Relaxed structures: Fm-3m Ag(100) on P-3m1 La2O2Se(0001)

5 cells of Ag(100) on 3 of La2O2Se(0001), with [001] along [11-20]; the film is strained by +3.7% and −0.2% in the plane and −2.2% along its normal. The learned potential PET-MAD placed the film on the substrate, for up to three pairs of terminations. DFT then relaxed up to 6 Å on each side of the interface, with the rest of the substrate held and the rest of the film rigid, and the same atoms of each slab alone.

The interface (Ag30La18O18Se9), relaxed in r2SCAN+rVV10:
75
Lattice="4.074 0 0 -2.037 10.5846 0 0 0 46.08" pbc="T T F"
O -0.002 2.351 7.092
O 2.035 5.879 7.092
O -0.002 9.407 7.092
La 2.034 1.176 7.636
La -0.003 4.704 7.636
La 2.034 8.232 7.636
Se -0.001 0.003 9.717
Se 2.036 3.531 9.717
Se -0.001 7.059 9.717
La 0 2.352 11.79
La 2.037 5.88 11.79
La 0 9.409 11.79
O 2.037 1.176 12.42
O 0 4.704 12.42
O 2.037 8.232 12.42
O 0 2.352 14.19
O 2.037 5.88 14.19
O 0 9.409 14.19
La 2.037 1.176 14.821
La 0 4.704 14.821
La 2.037 8.232 14.821
Se 0 0 16.882
Se 2.037 3.528 16.882
Se 0 7.056 16.882
La 0 2.352 18.943
La 2.037 5.88 18.943
La 0 9.409 18.943
O 2.037 1.176 19.573
O 0 4.704 19.573
O 2.037 8.232 19.573
O 0 2.352 21.343
O 2.037 5.88 21.343
O 0 9.409 21.343
La 2.037 1.178 21.973
La 0 4.705 21.973
La 2.037 8.232 21.975
Se 0 0 24.026
Se 2.038 3.537 24.023
Se 0 7.047 24.034
La 0.001 2.35 26.062
La 2.037 5.891 26.101
La -0.001 9.398 26.094
O 2.038 1.211 26.627
O 0.002 4.672 26.628
O 2.036 8.238 26.564
Ag 2.05 1.804 28.927
Ag 0.015 4.113 28.962
Ag 2.051 10.243 29.103
Ag 0.016 8.173 29.226
Ag 2.053 6.169 29.291
Ag 0.014 1.896 30.921
Ag 2.053 3.907 30.969
Ag 0.013 10.377 31.047
Ag 0.017 6.06 31.153
Ag 2.054 8.258 31.169
Ag 2.054 1.875 33.003
Ag 0.014 3.938 33.018
Ag 2.055 10.399 33.031
Ag 2.051 6.057 33.055
Ag 0.016 8.236 33.074
Ag 0.016 1.867 35.04
Ag 2.053 3.984 35.04
Ag 0.016 6.101 35.04
Ag 2.053 8.218 35.04
Ag 0.016 10.335 35.04
Ag 2.05 1.865 37.044
Ag 0.013 3.982 37.044
Ag 2.05 6.099 37.044
Ag 0.013 8.216 37.044
Ag 2.05 10.333 37.044
Ag 0.012 1.867 38.996
Ag 2.049 3.984 38.996
Ag 0.012 6.101 38.996
Ag 2.049 8.218 38.996
Ag 0.012 10.335 38.996

The strained slab of Fm-3m Ag(100) alone (Ag30), relaxed in r2SCAN+rVV10:
30
Lattice="4.074 0 0 -2.037 10.5846 0 0 0 23.04" pbc="T T F"
Ag 2.054 1.87 6.599
Ag 0.017 3.987 6.599
Ag 2.054 6.104 6.599
Ag 0.017 8.22 6.599
Ag 2.054 10.337 6.599
Ag 0.017 1.869 8.546
Ag 2.054 3.986 8.546
Ag 0.017 6.103 8.546
Ag 2.054 8.22 8.546
Ag 0.017 10.337 8.546
Ag 2.055 1.869 10.518
Ag 0.018 3.986 10.518
Ag 2.055 6.103 10.518
Ag 0.018 8.22 10.518
Ag 2.055 10.337 10.518
Ag 0.019 1.869 12.521
Ag 2.056 3.986 12.521
Ag 0.019 6.103 12.521
Ag 2.056 8.22 12.521
Ag 0.019 10.337 12.521
Ag 2.053 1.867 14.525
Ag 0.016 3.984 14.525
Ag 2.053 6.101 14.525
Ag 0.016 8.218 14.525
Ag 2.053 10.335 14.525
Ag 0.015 1.869 16.477
Ag 2.052 3.986 16.477
Ag 0.015 6.103 16.477
Ag 2.052 8.22 16.477
Ag 0.015 10.337 16.477
